Relaxed structures from a DFT study of HCl adsorbed on hydroxylated α-Al2O3(1-102), with 4.1 terminal OH and 4.1 bridging OH per nm²

They can include metastable forms and reference structures, such as a clean host or a free molecule. Learned potentials proposed many of the starting structures, and made any amorphous part.

A slab (Al60ClH21O100), relaxed in r2SCAN+rVV10 with the first 65 atoms held:
182
Lattice="10.7983 0 0 0.6738 11.2722 0 0 0 30" pbc="T T F"
H 9.309 0.597 5
H 5.128 2.852 5.002
H 0.938 5.106 5
H 7.551 7.364 5.001
H 3.372 9.616 5.002
O 9.184 0.006 5.743
O 5 2.26 5.744
O 0.815 4.515 5.743
O 7.428 6.771 5.744
O 3.245 9.024 5.744
H 6.199 1.309 6.363
H 2.016 3.564 6.362
H 8.631 5.818 6.363
H 4.444 8.073 6.362
H 11.059 10.328 6.363
O 6.59 0.655 7.027
O 2.405 2.909 7.026
O 9.019 5.164 7.027
O 4.834 7.418 7.027
O 0.65 9.673 7.026
O 1.938 0.255 7.116
O 8.552 2.51 7.116
O 4.368 4.764 7.116
O 10.981 7.018 7.116
O 6.796 9.273 7.116
Al 8.48 0.653 7.254
Al 4.296 2.907 7.255
Al 10.91 5.162 7.255
Al 6.725 7.416 7.255
Al 2.541 9.671 7.255
Al 1.013 1.689 7.575
Al 7.627 3.944 7.575
Al 3.443 6.198 7.575
Al 10.056 8.452 7.575
Al 5.872 10.707 7.576
O 10.252 0.896 8.113
O 4.387 1.123 8.067
O 6.068 3.151 8.114
O 0.202 3.378 8.067
O 1.883 5.405 8.114
O 6.816 5.633 8.067
O 8.497 7.659 8.114
O 2.631 7.887 8.067
O 4.312 9.914 8.114
O 9.245 10.141 8.067
Al 2.867 0.288 8.807
Al 9.481 2.543 8.807
Al 5.297 4.797 8.807
Al 1.112 7.052 8.807
Al 7.726 9.306 8.807
Al 6.195 1.466 8.877
Al 2.01 3.721 8.877
Al 8.624 5.976 8.878
Al 4.439 8.23 8.877
Al 11.053 10.484 8.877
O 7.992 1.322 9.22
O 1.819 1.793 9.235
O 3.807 3.576 9.22
O 8.433 4.047 9.235
O 10.421 5.831 9.22
O 4.249 6.301 9.235
O 6.236 8.085 9.22
O 10.862 8.556 9.235
O 2.051 10.34 9.22
O 6.678 10.811 9.236
O 10.094 2.156 10.537
O 5.911 4.41 10.542
O 1.729 6.664 10.535
O 8.339 8.911 10.539
O 4.156 11.174 10.534
O 5.493 1.724 10.559
O 1.308 3.976 10.556
O 7.92 6.227 10.562
O 3.738 8.486 10.557
O 10.348 10.739 10.557
Al 8.582 0.925 10.901
Al 1.104 2.063 10.928
Al 4.41 3.187 10.906
Al 7.715 4.314 10.93
Al 11.019 5.432 10.9
Al 3.541 6.565 10.932
Al 6.829 7.684 10.901
Al 10.148 8.821 10.93
Al 2.649 9.946 10.9
Al 5.964 11.078 10.931
O 7.095 0.09 11.627
O 1.23 0.352 11.608
O 2.914 2.352 11.629
O 7.843 2.605 11.61
O 9.526 4.606 11.638
O 3.665 4.858 11.619
O 5.344 6.854 11.633
O 10.276 7.11 11.611
O 1.157 9.115 11.628
O 6.09 9.363 11.609
Al 3.04 0.642 12.307
Al 6.349 1.776 12.342
Al 9.649 2.89 12.31
Al 2.18 4.02 12.343
Al 5.466 5.148 12.345
Al 8.785 6.276 12.342
Al 1.292 7.404 12.302
Al 4.593 8.536 12.336
Al 7.894 9.65 12.309
Al 11.21 10.795 12.333
O 4.844 0.54 12.7
O 9.446 0.976 12.682
O 0.66 2.797 12.703
O 5.269 3.234 12.696
O 7.281 5.057 12.726
O 1.088 5.482 12.67
O 3.098 7.299 12.702
O 7.697 7.73 12.693
O 9.702 9.559 12.705
O 3.506 9.997 12.675
O 2.321 0.907 14.001
O 6.948 1.361 14.008
O 8.923 3.156 14.003
O 2.771 3.635 14.024
O 9.4 5.907 14.03
O 0.571 7.672 13.995
O 5.194 8.147 14.009
O 7.178 9.905 14.005
O 1.003 10.402 14.017
O 4.797 5.41 14.052
Al 0.42 5.732 14.343
Al 2.799 10.267 14.35
Al 5.457 0.158 14.431
Al 8.732 1.232 14.36
Al 1.275 2.405 14.431
Al 4.586 3.527 14.4
Al 3.742 6.883 14.433
Al 6.968 7.979 14.36
Al 10.331 9.181 14.428
Al 7.833 4.624 14.457
O 4.687 1.801 15.131
O 0.501 4.056 15.111
O 2.922 8.586 15.096
O 9.552 10.821 15.126
O 10.539 1.576 15.173
O 6.368 3.805 15.214
O 2.186 6.081 15.157
O 7.143 6.335 15.203
O 8.806 8.341 15.197
O 4.604 10.598 15.165
Al 1.393 7.777 15.642
Al 7.996 10.033 15.642
Al 3.131 1.016 15.675
Al 9.744 3.255 15.654
Al 8.96 6.521 15.817
Al 5.582 5.521 15.933
Al 6.421 2.024 16.03
Al 2.274 4.287 15.973
Al 4.642 8.827 15.954
Al 11.318 11.068 15.99
O 6.391 0.171 16.103
O 2.179 2.437 16.118
O 8.835 4.696 16.104
O 4.584 6.992 16.098
O 11.248 9.201 16.125
O 8.327 2.051 16.237
O 4.132 4.267 16.224
O 10.803 6.557 16.215
O 6.556 8.832 16.209
O 2.403 11.067 16.213
H 8.717 1.397 16.893
H 4.506 3.578 16.876
H 0.408 5.871 16.855
H 6.769 8.224 16.929
H 2.791 10.411 16.879
O 9.938 0.435 17.499
O 5.563 2.494 17.515
O 1.536 4.947 17.473
O 3.973 9.455 17.488
O 8.498 7.062 17.607
H 7.796 6.427 17.982
H 6.016 2.993 18.198
H 1.436 4.363 18.226
Cl 6.213 5.469 18.163
H 9.243 7.122 18.214
H 3.861 8.846 18.219
H 10.579 11.175 18.293

A slab (Al60ClH21O100), relaxed in r2SCAN+rVV10 with the first 65 atoms held:
182
Lattice="10.7983 0 0 0.6738 11.2722 0 0 0 30" pbc="T T F"
H 9.309 0.597 5
H 5.128 2.852 5.002
H 0.938 5.106 5
H 7.551 7.364 5.001
H 3.372 9.616 5.002
O 9.184 0.006 5.743
O 5 2.26 5.744
O 0.815 4.515 5.743
O 7.428 6.771 5.744
O 3.245 9.024 5.744
H 6.199 1.309 6.363
H 2.016 3.564 6.362
H 8.631 5.818 6.363
H 4.444 8.073 6.362
H 11.059 10.328 6.363
O 6.59 0.655 7.027
O 2.405 2.909 7.026
O 9.019 5.164 7.027
O 4.834 7.418 7.027
O 0.65 9.673 7.026
O 1.938 0.255 7.116
O 8.552 2.51 7.116
O 4.368 4.764 7.116
O 10.981 7.018 7.116
O 6.796 9.273 7.116
Al 8.48 0.653 7.254
Al 4.296 2.907 7.255
Al 10.91 5.162 7.255
Al 6.725 7.416 7.255
Al 2.541 9.671 7.255
Al 1.013 1.689 7.575
Al 7.627 3.944 7.575
Al 3.443 6.198 7.575
Al 10.056 8.452 7.575
Al 5.872 10.707 7.576
O 10.252 0.896 8.113
O 4.387 1.123 8.067
O 6.068 3.151 8.114
O 0.202 3.378 8.067
O 1.883 5.405 8.114
O 6.816 5.633 8.067
O 8.497 7.659 8.114
O 2.631 7.887 8.067
O 4.312 9.914 8.114
O 9.245 10.141 8.067
Al 2.867 0.288 8.807
Al 9.481 2.543 8.807
Al 5.297 4.797 8.807
Al 1.112 7.052 8.807
Al 7.726 9.306 8.807
Al 6.195 1.466 8.877
Al 2.01 3.721 8.877
Al 8.624 5.976 8.878
Al 4.439 8.23 8.877
Al 11.053 10.484 8.877
O 7.992 1.322 9.22
O 1.819 1.793 9.235
O 3.807 3.576 9.22
O 8.433 4.047 9.235
O 10.421 5.831 9.22
O 4.249 6.301 9.235
O 6.236 8.085 9.22
O 10.862 8.556 9.235
O 2.051 10.34 9.22
O 6.678 10.811 9.236
O 10.095 2.155 10.536
O 5.911 4.406 10.54
O 1.726 6.664 10.534
O 8.337 8.917 10.539
O 4.16 11.173 10.539
O 5.493 1.719 10.561
O 1.308 3.977 10.556
O 7.919 6.229 10.56
O 3.738 8.487 10.556
O 10.349 10.74 10.556
Al 8.586 0.924 10.902
Al 1.106 2.058 10.929
Al 4.405 3.177 10.9
Al 7.72 4.313 10.931
Al 11.014 5.434 10.9
Al 3.535 6.569 10.928
Al 6.834 7.692 10.904
Al 10.143 8.825 10.929
Al 2.648 9.944 10.901
Al 5.969 11.076 10.934
O 7.098 0.093 11.639
O 1.234 0.348 11.61
O 2.916 2.347 11.628
O 7.843 2.602 11.612
O 9.524 4.604 11.632
O 3.662 4.856 11.61
O 5.341 6.856 11.627
O 10.271 7.111 11.609
O 1.157 9.114 11.626
O 6.092 9.368 11.619
Al 3.047 0.636 12.311
Al 6.354 1.768 12.35
Al 9.652 2.89 12.308
Al 2.17 4.026 12.332
Al 5.468 5.145 12.308
Al 8.78 6.283 12.341
Al 1.28 7.404 12.303
Al 4.599 8.535 12.337
Al 7.897 9.655 12.334
Al 11.214 10.789 12.338
O 4.855 0.54 12.721
O 9.451 0.975 12.678
O 0.664 2.797 12.698
O 5.266 3.226 12.691
O 7.273 5.052 12.714
O 1.079 5.483 12.675
O 3.087 7.303 12.696
O 7.693 7.737 12.69
O 9.707 9.559 12.702
O 3.511 9.993 12.68
O 2.337 0.909 14.003
O 6.955 1.385 14.034
O 8.936 3.163 13.998
O 2.766 3.632 14.013
O 4.757 5.408 14.003
O 9.377 5.887 14.026
O 0.562 7.671 13.995
O 5.188 8.133 14.012
O 7.211 9.909 14.042
O 1.015 10.399 14.016
Al 0.382 5.744 14.35
Al 8.757 1.218 14.361
Al 1.281 2.403 14.424
Al 4.558 3.48 14.367
Al 7.885 4.654 14.439
Al 3.701 6.909 14.419
Al 6.995 8.022 14.376
Al 10.305 9.176 14.436
Al 2.805 10.26 14.357
Al 5.484 0.112 14.454
O 0.503 4.061 15.113
O 2.926 8.567 15.111
O 9.561 10.818 15.122
O 10.565 1.579 15.155
O 4.701 1.816 15.173
O 6.365 3.826 15.201
O 2.18 6.085 15.155
O 7.121 6.316 15.16
O 8.801 8.312 15.187
O 4.609 10.59 15.173
Al 3.135 1.012 15.676
Al 9.748 3.258 15.654
Al 5.555 5.524 15.661
Al 1.371 7.776 15.65
Al 8.05 10.014 15.831
Al 8.914 6.543 15.942
Al 6.49 2.013 15.952
Al 2.247 4.305 15.964
Al 4.658 8.806 15.96
Al 11.322 11.069 15.976
O 6.375 0.184 16.116
O 2.201 2.45 16.114
O 8.824 4.693 16.123
O 4.613 6.946 16.118
O 11.251 9.207 16.12
O 8.369 2.032 16.199
O 4.131 4.325 16.195
O 10.792 6.548 16.202
O 6.525 8.778 16.181
O 2.413 11.066 16.208
H 6.794 8.112 16.844
H 8.802 1.384 16.866
H 4.426 3.722 16.919
H 0.386 5.892 16.868
H 2.793 10.412 16.877
O 9.974 0.486 17.484
O 1.561 4.947 17.486
O 3.987 9.436 17.493
O 8.329 7.171 17.554
O 8.583 9.679 17.645
H 8.584 8.653 17.781
Cl 5.819 2.624 18.012
H 10.317 11.103 18.101
H 1.44 4.35 18.225
H 3.812 8.825 18.21
H 7.911 10.063 18.221
H 8.33 6.552 18.287
